Relaxed structures: I-42d MgSiAs2(110) on Pnma SrCO3(100)

2 cells of MgSiAs2(110) on 2 of SrCO3(100), with [1-10] along [001]; the film is strained by +0.7% and −4.3% in the plane and +2.0% along its normal. The learned potential PET-MAD placed the film on the substrate, for up to three pairs of terminations. DFT then relaxed up to 6 Å on each side of the interface, with the rest of the substrate held and the rest of the film rigid, and the same atoms of each slab alone.

The interface (44 As, 28 C, 22 Mg, 84 O, 22 Si and 28 Sr atoms), relaxed in r2SCAN+rVV10:
228
Lattice="0 8.4067 0 -10.2148 0 0 0 0 57.6" pbc="T T F"
O -8.931 0.847 7.063
O -3.823 0.847 7.063
C -8.934 2.13 7.066
C -3.826 2.13 7.066
O -10.045 2.785 7.105
O -7.824 2.788 7.131
O -4.938 2.785 7.105
O -2.717 2.788 7.131
Sr -6.383 0.879 7.905
Sr -1.276 0.879 7.905
Sr -8.94 4.828 8.077
Sr -3.832 4.828 8.077
C -6.386 6.287 8.829
C -1.278 6.287 8.829
O -7.5 6.925 8.775
O -5.271 6.925 8.781
O -2.392 6.925 8.775
O -0.164 6.925 8.781
O -6.386 4.999 8.863
O -1.278 4.999 8.863
O -10.05 1.539 9.983
O -7.822 1.537 9.991
O -4.943 1.539 9.983
O -2.715 1.537 9.991
C -8.936 2.176 9.999
C -3.828 2.176 9.999
O -8.934 3.463 10.102
O -3.827 3.463 10.102
Sr -8.937 7.726 10.821
Sr -3.829 7.726 10.821
Sr -6.384 3.511 10.968
Sr -1.277 3.511 10.968
O -7.499 5.749 11.833
O -5.27 5.747 11.836
O -2.391 5.749 11.833
O -0.163 5.747 11.836
C -6.384 6.395 11.832
C -1.277 6.395 11.832
O -6.384 7.677 11.764
O -1.276 7.677 11.764
C -8.938 2.027 12.913
C -3.831 2.027 12.913
O -10.056 2.678 12.914
O -7.82 2.678 12.914
O -4.949 2.678 12.914
O -2.712 2.678 12.914
O -8.938 0.739 12.975
O -3.831 0.739 12.975
Sr -8.938 4.907 13.826
Sr -3.831 4.907 13.826
Sr -6.384 0.703 13.907
Sr -1.277 0.703 13.907
O -6.384 4.942 14.758
O -1.277 4.942 14.758
C -6.384 6.231 14.82
C -1.277 6.231 14.82
O -7.503 6.881 14.818
O -5.266 6.881 14.818
O -2.395 6.881 14.818
O -0.158 6.881 14.818
O -10.056 1.526 15.871
O -7.82 1.526 15.871
O -4.949 1.526 15.871
O -2.712 1.526 15.871
C -8.938 2.176 15.87
C -3.831 2.176 15.87
O -8.938 3.465 15.932
O -3.831 3.465 15.932
Sr -8.938 7.703 16.783
Sr -3.831 7.703 16.783
Sr -6.384 3.5 16.864
Sr -1.277 3.5 16.864
O -6.384 7.668 17.715
O -1.277 7.668 17.715
O -7.503 5.729 17.776
O -5.266 5.729 17.776
O -2.395 5.729 17.776
O -0.158 5.729 17.776
C -6.384 6.379 17.777
C -1.277 6.379 17.777
C -8.938 2.027 18.827
C -3.831 2.027 18.827
O -10.056 2.678 18.828
O -7.82 2.678 18.828
O -4.949 2.678 18.828
O -2.712 2.678 18.828
O -8.938 0.739 18.889
O -3.831 0.739 18.889
Sr -8.938 4.907 19.74
Sr -3.831 4.907 19.74
Sr -6.384 0.703 19.821
Sr -1.277 0.703 19.821
O -6.384 4.942 20.672
O -1.277 4.942 20.672
C -6.384 6.231 20.734
C -1.277 6.231 20.734
O -7.503 6.881 20.733
O -5.266 6.881 20.733
O -2.395 6.881 20.733
O -0.158 6.881 20.733
O -10.049 1.54 21.79
O -7.819 1.532 21.812
O -4.953 1.54 21.793
O -2.723 1.535 21.783
C -8.933 2.183 21.806
C -3.836 2.183 21.793
O -8.928 3.467 21.879
O -3.833 3.467 21.866
Sr -8.945 7.713 22.712
Sr -3.833 7.713 22.691
Sr -6.378 3.507 22.795
Sr -1.282 3.498 22.798
O -0.196 5.729 23.503
O -5.283 5.725 23.647
C -1.29 6.401 23.607
O -1.272 7.689 23.597
O -7.511 5.759 23.688
O -2.42 5.777 23.654
C -6.385 6.388 23.699
O -6.371 7.675 23.69
O -3.793 0.746 24.802
C -8.872 1.962 24.824
C -3.777 2.03 24.778
O -10 2.586 24.771
O -7.769 2.635 24.839
O -4.894 2.686 24.781
O -2.664 2.667 24.808
O -8.848 0.684 24.918
Sr -9.012 4.848 25.549
Sr -3.83 4.926 25.647
Sr -6.246 0.736 25.768
Sr -1.229 0.655 25.808
O -0.15 6.844 26.141
O -1.334 4.947 26.201
C -1.209 6.189 26.419
O -5.235 6.903 26.412
O -6.625 5.161 26.473
C -6.314 6.335 26.744
O -2.244 6.878 26.866
O -7.209 7.178 27.355
As -4.067 1.009 28.268
As -9.361 0.548 28.745
As -9.382 5.035 28.661
Mg -2.832 7.1 28.739
Si -8.097 6.909 28.831
As -4.128 4.778 28.907
Si -3.111 2.749 29.27
Mg -8.2 2.885 29.302
As -6.567 7.021 30.637
Mg -5.081 0.765 30.77
As -1.426 2.722 30.808
Si -0.177 0.726 30.872
Si -5.317 5.04 30.891
Mg -0.198 5.049 30.973
As -1.552 7.251 31.052
As -6.447 2.992 31.157
As -9.116 0.908 32.857
As -4.042 5.169 32.867
Mg -7.739 7.098 32.998
Si -7.817 2.858 33.055
Mg -2.752 2.91 33.089
Si -2.733 7.099 33.064
As -4.022 0.631 33.191
As -9.081 4.838 33.208
As -6.552 2.735 35.015
As -1.444 6.938 35.015
Si -5.265 0.785 35.175
Mg -0.15 0.785 35.172
Mg -5.258 4.988 35.172
Si -0.158 4.988 35.175
As -1.444 3.039 35.334
As -6.552 7.243 35.334
As -3.997 0.936 37.141
As -9.104 5.139 37.141
Mg -7.812 2.887 37.302
Si -2.712 2.885 37.302
Si -7.819 7.088 37.302
Mg -2.704 7.09 37.302
As -9.107 0.633 37.46
As -3.999 4.837 37.46
As -1.444 2.735 39.269
As -6.552 6.938 39.269
Mg -5.258 0.785 39.427
Si -0.158 0.785 39.429
Si -5.265 4.988 39.429
Mg -0.15 4.988 39.427
As -6.552 3.039 39.589
As -1.444 7.243 39.589
As -9.104 0.936 41.395
As -3.997 5.139 41.395
Si -7.819 2.885 41.557
Mg -2.704 2.887 41.557
Mg -7.812 7.09 41.557
Si -2.712 7.088 41.557
As -3.999 0.633 41.715
As -9.107 4.837 41.715
As -6.552 2.735 43.524
As -1.444 6.938 43.524
Si -5.265 0.785 43.684
Mg -0.15 0.785 43.682
Mg -5.258 4.988 43.682
Si -0.158 4.988 43.684
As -1.444 3.039 43.844
As -6.552 7.243 43.844
As -4.007 0.936 45.667
As -9.114 5.139 45.667
Mg -7.801 2.876 45.804
Si -2.733 2.897 45.788
Si -7.84 7.101 45.788
Mg -2.694 7.08 45.804
As -9.134 0.64 45.977
As -4.027 4.843 45.977
As -1.441 2.753 47.722
As -6.548 6.956 47.722
Mg -5.198 0.753 48.044
Si -0.18 0.789 47.973
Si -5.287 4.992 47.973
Mg -0.09 4.956 48.044
As -6.545 3 48.12
As -1.437 7.203 48.12
Si -8.288 3.09 49.641
Si -3.18 7.293 49.641
Mg -3.046 2.881 49.735
Mg -8.154 7.084 49.735
As -9.358 1.042 50.072
As -4.25 5.245 50.072
As -4.187 0.664 50.512
As -9.294 4.867 50.512

The strained slab of I-42d MgSiAs2(110) alone (44 As, 22 Mg and 22 Si atoms), relaxed in r2SCAN+rVV10:
88
Lattice="0 8.4067 0 -10.2148 0 0 0 0 35.84" pbc="T T F"
As -4.248 0.931 6.824
As -9.355 5.134 6.824
As -9.389 0.539 7.273
As -4.281 4.743 7.273
Mg -8.173 2.911 7.579
Mg -3.066 7.114 7.579
Si -3.215 2.692 7.705
Si -8.322 6.896 7.705
As -1.462 2.785 9.209
As -6.569 6.988 9.209
Mg -5.226 0.848 9.309
Mg -0.118 5.051 9.309
Si -0.204 0.788 9.369
Si -5.312 4.991 9.369
As -6.593 3.04 9.618
As -1.485 7.244 9.618
As -9.166 0.944 11.363
As -4.059 5.147 11.363
Mg -2.717 2.913 11.539
Mg -7.825 7.117 11.539
Si -7.874 2.888 11.563
Si -2.766 7.092 11.563
As -4.044 0.646 11.675
As -9.151 4.85 11.675
As -6.584 2.751 13.506
As -1.476 6.955 13.506
Si -5.297 0.801 13.666
Mg -0.182 0.801 13.664
Mg -5.29 5.005 13.664
Si -0.189 5.005 13.666
As -1.476 3.056 13.825
As -6.583 7.259 13.825
As -4.029 0.952 15.632
As -9.136 5.155 15.632
Mg -7.843 2.903 15.793
Si -2.744 2.902 15.794
Si -7.851 7.105 15.794
Mg -2.736 7.107 15.793
As -9.139 0.65 15.951
As -4.031 4.853 15.951
As -1.476 2.751 17.761
As -6.584 6.955 17.761
Mg -5.29 0.801 17.918
Si -0.189 0.801 17.921
Si -5.297 5.005 17.921
Mg -0.182 5.005 17.918
As -6.583 3.056 18.08
As -1.476 7.259 18.08
As -9.136 0.952 19.887
As -4.029 5.155 19.887
Si -7.851 2.902 20.049
Mg -2.736 2.903 20.048
Mg -7.843 7.107 20.048
Si -2.744 7.105 20.049
As -4.031 0.65 20.206
As -9.139 4.853 20.206
As -6.584 2.751 22.016
As -1.476 6.955 22.016
Si -5.297 0.801 22.176
Mg -0.182 0.801 22.173
Mg -5.29 5.005 22.173
Si -0.189 5.005 22.176
As -1.476 3.056 22.335
As -6.583 7.259 22.335
As -4.039 0.952 24.158
As -9.146 5.155 24.158
Mg -7.833 2.893 24.296
Si -2.765 2.914 24.279
Si -7.872 7.117 24.279
Mg -2.725 7.096 24.296
As -9.166 0.656 24.468
As -4.058 4.86 24.468
As -1.472 2.769 26.213
As -6.58 6.973 26.213
Mg -5.229 0.769 26.535
Si -0.212 0.805 26.464
Si -5.319 5.008 26.464
Mg -0.122 4.973 26.535
As -6.576 3.016 26.612
As -1.469 7.22 26.612
Si -8.32 3.106 28.133
Si -3.212 7.309 28.133
Mg -3.078 2.897 28.227
Mg -8.185 7.1 28.227
As -9.39 1.058 28.564
As -4.282 5.261 28.564
As -4.219 0.68 29.003
As -9.326 4.884 29.003
